Relaxed surfaces of Hf5N6Rb (P-6m2)

Miller indices refer to the conventional cell with roughly a = 3.2 Å, c = 17.4 Å. A slab's termination, or an adsorbate's site, needn't be the most stable one. Unless it was free, the lattice is the bulk crystal's, which may come from another functional.

A (0001) slab (10 Hf, 12 N and 2 Rb atoms), relaxed in r2SCAN:
24
Lattice="3.2229 0 0 0 5.5822 0 0 0 33.1986" pbc="T T F"
Rb 0 5.51 8.015
N 1.611 0.914 10.248
N 0 3.752 10.297
Hf 0 1.878 11.145
Hf 1.611 4.652 11.223
N 0 0.015 12.694
N 1.611 2.788 12.679
Hf 1.611 0.939 13.974
Hf 0 3.724 13.983
N 0 1.866 15.209
N 1.611 4.659 15.21
Hf 0 0.006 16.598
Hf 1.611 2.797 16.601
N 0 1.868 17.989
N 1.611 4.657 17.989
Hf 1.611 0.933 19.215
Hf 0 3.73 19.225
N 1.611 2.806 20.505
N 0 5.579 20.52
Hf 0 1.861 21.976
Hf 1.611 4.669 22.054
N 1.611 0.961 22.901
N 0 3.705 22.951
Rb 1.611 2.719 25.183

A (10-10) slab (20 Hf, 24 N and 4 Rb atoms), relaxed in r2SCAN with the first 24 atoms held:
48
Lattice="3.2229 0 0 0 17.2986 0 0 0 29.8555" pbc="T T F"
Hf 1.611 2.622 12.602
N 1.611 6.358 12.602
N 1.611 10.94 12.602
Hf 1.611 14.676 12.602
Hf 0 0 13.532
N 0 3.931 13.532
Rb 0 8.649 13.532
N 0 13.367 13.532
N 1.611 1.385 14.463
Hf 1.611 5.377 14.463
Hf 1.611 11.922 14.463
N 1.611 15.914 14.463
Hf 0 2.622 15.393
N 0 6.358 15.393
N 0 10.94 15.393
Hf 0 14.676 15.393
Hf 1.611 0 16.323
N 1.611 3.931 16.323
Rb 1.611 8.649 16.323
N 1.611 13.367 16.323
N 0 1.385 17.254
Hf 0 5.377 17.254
Hf 0 11.922 17.254
N 0 15.914 17.254
Hf 0 0 8.268
N 1.611 1.416 8.919
N 1.611 15.883 8.919
Hf 0 2.586 9.935
Hf 0 14.712 9.935
N 1.611 3.942 10.733
N 1.611 13.356 10.733
Hf 1.611 0 10.818
N 0 1.39 11.688
N 0 15.908 11.688
Hf 0 5.208 11.817
Hf 0 12.09 11.817
Hf 1.611 2.703 18.067
Hf 1.611 14.596 18.067
N 1.611 6.339 18.192
N 1.611 10.96 18.192
N 0 3.844 18.997
N 0 13.455 18.997
Rb 0 8.649 19.202
Hf 1.611 5.451 20.069
Hf 1.611 11.847 20.069
N 0 6.345 20.91
N 0 10.954 20.91
Rb 1.611 8.649 22.264

A (10-13) slab (25 Hf, 30 N and 5 Rb atoms), relaxed in r2SCAN with the first 24 atoms held:
60
Lattice="3.2229 0 0 1.6114 19.2186 0 0 0 28.9531" pbc="T T F"
Hf 1.611 13.616 12.066
Hf 3.223 3.218 12.201
N 3.223 12.032 12.333
Hf 1.611 10.326 12.541
Rb 1.611 6.569 12.79
N 3.223 9.037 12.951
N 3.223 17.628 12.975
N 3.223 1.106 13.246
N 1.611 3.696 13.466
Hf 3.223 15.57 14.046
N 1.611 13.918 14.28
Hf 1.611 18.336 14.351
Hf 3.223 12.399 14.578
Hf 1.611 2.002 14.714
N 1.611 10.816 14.845
Hf 3.223 9.11 15.053
Rb 3.223 5.353 15.302
N 1.611 7.821 15.463
N 1.611 16.412 15.487
N 3.223 19.109 15.759
N 3.223 2.48 15.979
Hf 1.611 14.354 16.558
N 3.223 12.702 16.792
Hf 3.223 17.12 16.863
N 1.611 0.479 8.202
Hf 3.223 1.35 9.122
N 1.611 16.317 9.218
Hf 3.223 17.913 9.205
Rb 3.223 8.141 9.589
Hf 1.611 4.196 9.691
Hf 3.223 14.857 9.674
N 1.611 13.307 9.799
Hf 3.223 11.734 10.211
N 1.611 10.385 10.375
N 1.611 18.803 10.493
N 1.611 2.283 10.742
N 3.223 4.833 10.8
Hf 1.611 16.769 11.603
Hf 1.611 0.368 11.824
N 3.223 15.139 11.774
Hf 1.611 11.264 17.069
Hf 3.223 0.758 17.388
N 3.223 9.632 17.365
Hf 1.611 7.845 17.613
N 3.223 15.213 17.969
N 1.611 17.846 17.984
N 3.223 6.63 18.096
Rb 1.611 3.939 18.401
N 1.611 1.17 18.546
Hf 3.223 13.227 18.941
N 1.611 11.598 19.299
Hf 3.223 10.057 19.433
Hf 1.611 16.449 19.567
N 1.611 8.625 19.786
Hf 3.223 6.812 20.204
N 3.223 17.277 20.429
Hf 1.611 0.254 20.485
N 1.611 5.753 20.79
N 3.223 1.045 21.309
Rb 3.223 3.618 22.198

A (10-11) slab (20 Hf, 24 N and 4 Rb atoms), relaxed in r2SCAN with the first 23 atoms held:
48
Lattice="3.2229 0 0 1.6114 17.5223 0 0 0 29.7716" pbc="T T F"
Hf 3.223 4.715 12.48
N 1.611 12.752 12.835
Hf 1.611 1.848 12.96
Hf 3.223 11.177 13.523
Hf 1.611 16.633 13.461
N 1.611 5.536 13.555
N 3.223 2.992 14.087
N 3.223 15.118 14.159
N 1.611 10.06 14.285
N 1.611 0.33 14.6
Rb 3.223 7.65 14.839
Hf 1.611 13.748 14.88
Hf 1.611 4.271 15.236
N 3.223 12.308 15.59
Hf 3.223 1.403 15.716
Hf 3.223 16.189 16.216
N 3.223 5.091 16.311
Hf 1.611 10.732 16.278
N 1.611 2.547 16.843
N 1.611 14.673 16.914
N 3.223 9.615 17.041
N 1.611 17.408 17.355
Rb 1.611 7.205 17.594
Hf 3.223 0.02 8.262
N 3.223 16.047 8.682
N 1.611 1.304 9.142
Hf 1.611 14.733 9.505
N 3.223 13.292 10.048
Hf 3.223 2.287 10.324
Hf 3.223 17.115 10.788
Hf 1.611 11.898 10.902
Rb 1.611 8.309 11.3
N 1.611 3.43 11.389
N 3.223 10.643 11.425
N 1.611 15.594 11.434
N 3.223 0.81 11.86
Hf 3.223 14.218 12.176
Hf 3.223 13.242 17.508
Hf 3.223 3.937 18.086
N 1.611 11.982 18.223
Hf 1.611 1.099 18.378
Hf 3.223 10.215 19.043
N 1.611 4.711 19.085
N 3.223 2.056 19.409
N 1.611 9.244 19.747
Hf 1.611 3.476 20.817
Rb 3.223 6.938 21.142
N 3.223 4.14 21.723

A (10-11) slab (30 Hf, 36 N and 6 Rb atoms), relaxed in r2SCAN with the first 23 atoms held:
72
Lattice="3.2229 0 0 1.6114 17.5223 0 0 0 35.2825" pbc="T T F"
Hf 1.611 4.271 15.236
N 3.223 12.308 15.59
Hf 3.223 1.403 15.716
Hf 3.223 16.189 16.216
N 3.223 5.091 16.311
Hf 1.611 10.732 16.278
N 1.611 2.547 16.843
N 1.611 14.673 16.914
N 3.223 9.615 17.041
N 1.611 17.408 17.355
Rb 1.611 7.205 17.594
Hf 3.223 13.303 17.636
Hf 3.223 3.826 17.991
N 1.611 11.863 18.346
Hf 1.611 0.959 18.471
Hf 3.223 10.288 19.034
Hf 1.611 15.744 18.972
N 1.611 4.647 19.066
N 3.223 2.103 19.598
N 3.223 14.228 19.67
N 1.611 9.171 19.796
N 3.223 16.963 20.111
Rb 3.223 6.761 20.35
Hf 1.611 17.5 8.291
N 3.223 16.012 8.716
N 1.611 1.25 9.171
Hf 1.611 14.713 9.537
N 3.223 13.273 10.085
Hf 3.223 2.222 10.348
Hf 3.223 17.079 10.837
Rb 1.611 8.271 10.865
Hf 1.611 11.894 10.889
N 1.611 3.346 11.401
N 3.223 10.606 11.4
N 1.611 15.582 11.472
N 3.223 0.774 11.907
Hf 3.223 14.218 12.2
Hf 3.223 4.541 12.497
N 1.611 12.724 12.837
Hf 1.611 1.815 13.036
N 1.611 5.464 13.479
Hf 3.223 11.108 13.473
Hf 1.611 16.626 13.524
N 3.223 3.012 14.084
N 3.223 15.125 14.224
N 1.611 10.066 14.266
Rb 3.223 7.647 14.527
N 1.611 0.304 14.662
Hf 1.611 13.715 14.874
Hf 1.611 12.886 20.346
Hf 1.611 3.4 20.776
N 3.223 11.415 21.111
Hf 3.223 0.506 21.166
N 3.223 4.198 21.827
Hf 1.611 9.776 21.824
Hf 3.223 15.29 21.779
N 1.611 1.653 22.341
N 1.611 13.751 22.405
N 3.223 8.713 22.603
N 1.611 16.567 22.832
Hf 3.223 12.334 23
Rb 1.611 6.328 23.391
Hf 3.223 3.033 23.6
N 1.611 11.071 23.739
Hf 1.611 0.226 23.869
N 1.611 3.8 24.606
Hf 3.223 9.374 24.605
N 3.223 1.17 24.92
N 1.611 8.421 25.343
Hf 1.611 2.584 26.337
Rb 3.223 6.059 26.813
N 3.223 3.262 27.242

A (20-21) slab (40 Hf, 48 N and 8 Rb atoms), relaxed in r2SCAN with the first 54 atoms held:
96
Lattice="3.2229 0 0 1.6114 34.7096 0 0 0 30.7852" pbc="T T F"
N 1.611 20.937 12.439
Hf 3.223 31.722 12.376
Hf 3.223 11.584 12.618
Hf 1.611 2.24 12.798
Rb 1.611 25.639 12.819
N 3.223 15.563 12.939
N 1.611 5.963 13.098
N 3.223 18.324 13.162
N 1.611 30.342 13.198
N 1.611 10.531 13.467
Hf 3.223 22.303 13.483
Hf 1.611 34.261 13.514
N 3.223 3.47 13.83
Hf 1.611 14.255 13.767
Hf 3.223 28.827 14.009
Rb 3.223 8.172 14.21
Hf 1.611 19.482 14.189
N 3.223 32.805 14.33
N 1.611 23.206 14.489
N 1.611 0.857 14.553
N 3.223 12.875 14.589
Hf 1.611 4.836 14.874
Hf 3.223 16.794 14.905
N 1.611 27.774 14.858
N 3.223 20.712 15.221
Hf 1.611 31.497 15.158
Hf 1.611 11.36 15.4
Hf 3.223 2.015 15.58
Rb 3.223 25.415 15.601
N 1.611 15.338 15.721
N 3.223 5.739 15.88
N 1.611 18.1 15.944
N 3.223 30.118 15.98
N 3.223 10.307 16.249
Hf 1.611 22.078 16.265
Hf 3.223 34.036 16.296
Hf 3.223 14.03 16.549
N 1.611 3.245 16.612
Hf 1.611 28.602 16.791
Rb 1.611 7.948 16.992
Hf 3.223 19.258 16.971
N 1.611 32.581 17.112
N 3.223 0.632 17.335
N 3.223 22.982 17.271
N 1.611 12.651 17.371
N 3.223 27.549 17.64
Hf 3.223 4.611 17.656
Hf 1.611 16.569 17.687
Hf 3.223 31.273 17.94
N 1.611 20.488 18.003
Hf 3.223 11.135 18.182
Hf 1.611 1.791 18.362
Rb 1.611 25.191 18.383
N 3.223 15.114 18.503
Hf 0 -0.001 8.263
N 3.223 33.248 8.795
N 1.611 1.351 9.03
Hf 3.223 17.212 9.653
Hf 1.611 32 9.713
Hf 3.223 2.434 10.139
N 1.611 15.746 10.193
N 1.611 18.575 10.425
N 3.223 30.592 10.383
Hf 3.223 34.493 10.808
N 1.611 3.714 11.044
Hf 3.223 14.491 11.105
Hf 1.611 29.252 11.357
Hf 3.223 19.676 11.523
N 1.611 33.035 11.566
N 3.223 1.091 11.788
N 1.611 13.071 11.805
N 3.223 28.069 12.024
Hf 3.223 4.887 12.218
Hf 1.611 17.008 12.191
N 1.611 5.478 18.675
N 3.223 17.937 18.688
N 1.611 30.028 18.681
N 1.611 10.099 19.035
Hf 3.223 21.979 19.134
Hf 1.611 13.74 19.214
N 3.223 2.9 19.315
Hf 1.611 19.184 19.649
Hf 3.223 28.311 19.592
Rb 3.223 7.708 19.873
N 3.223 12.521 20.04
N 1.611 22.831 20.068
N 1.611 27.395 20.368
Hf 1.611 4.447 20.483
N 3.223 20.214 20.608
Hf 1.611 10.832 20.98
N 3.223 5.274 21.384
N 3.223 9.875 21.744
Hf 1.611 21.736 21.894
Rb 3.223 25.202 21.926
N 3.223 22.468 22.749
Rb 1.611 7.478 22.936

A (11-22) slab (35 Hf, 42 N and 7 Rb atoms), relaxed in r2SCAN with the first 30 atoms held:
84
Lattice="5.5822 0 0 0 17.5963 0 0 0 26.8451" pbc="T T F"
N 0.93 5.365 11.419
N 1.861 15.054 11.585
Rb 2.791 7.618 11.838
Hf 0 16.416 11.838
N 1.861 0.181 12.092
Hf 3.721 1.397 12.319
N 0.93 9.87 12.258
Hf 4.652 10.835 12.438
N 0 2.684 12.558
N 2.791 12.256 12.703
Hf 1.861 4.105 12.823
Hf 0.93 13.543 12.942
N 3.721 5.07 13.003
N 4.652 14.759 13.169
Rb 0 7.322 13.423
Hf 2.791 16.121 13.423
N 4.652 17.482 13.676
N 3.721 9.575 13.842
Hf 0.93 1.102 13.903
Hf 1.861 10.54 14.022
N 2.791 2.389 14.143
N 0 11.961 14.287
Hf 4.652 3.81 14.407
Hf 3.721 13.248 14.526
N 0.93 4.775 14.587
N 1.861 14.464 14.753
Rb 2.791 7.027 15.007
Hf 0 15.825 15.007
N 1.861 17.187 15.26
N 0.93 9.28 15.426
Rb 2.179 8.292 7.531
Hf 4.728 4.721 8.196
N 0.833 5.744 8.171
N 5.299 13.202 8.177
Hf 3.693 14.413 8.393
N 1.845 15.584 8.603
Hf 0.317 16.988 8.811
N 1.86 0.775 9.104
N 0.841 10.385 9.125
Hf 3.611 1.897 9.198
Hf 4.794 11.501 9.325
N 5.507 3.303 9.489
Hf 1.812 4.703 9.595
N 2.804 12.95 9.616
Hf 0.916 14.046 9.639
N 3.743 5.597 9.704
Rb 5.46 7.925 9.966
N 4.653 15.331 10.002
Hf 2.815 16.716 10.299
N 4.677 0.503 10.498
N 3.742 10.195 10.639
Hf 0.896 1.757 10.705
Hf 1.874 11.039 10.715
N 2.806 2.932 10.97
N 5.558 12.517 11.107
Hf 4.649 4.439 11.254
Hf 3.68 13.84 11.434
Hf 3.68 0.805 15.411
Hf 4.649 10.206 15.592
N 5.558 2.128 15.738
N 2.806 11.713 15.875
Hf 1.874 3.606 16.13
Hf 0.896 12.888 16.14
N 3.742 4.45 16.206
N 4.677 14.142 16.347
Hf 2.815 15.526 16.546
N 4.653 16.91 16.843
Rb 5.46 6.72 16.879
N 3.743 9.048 17.141
Hf 0.916 0.599 17.206
N 2.804 1.695 17.229
Hf 1.812 9.942 17.25
N 5.507 11.342 17.356
Hf 4.794 3.143 17.52
Hf 3.611 12.748 17.647
N 0.841 4.26 17.72
N 1.86 13.87 17.741
Hf 0.317 15.253 18.034
N 1.845 16.658 18.242
Hf 3.693 0.232 18.452
Hf 4.728 9.924 18.649
N 5.299 1.443 18.668
N 0.833 8.901 18.674
Rb 2.179 6.353 19.314
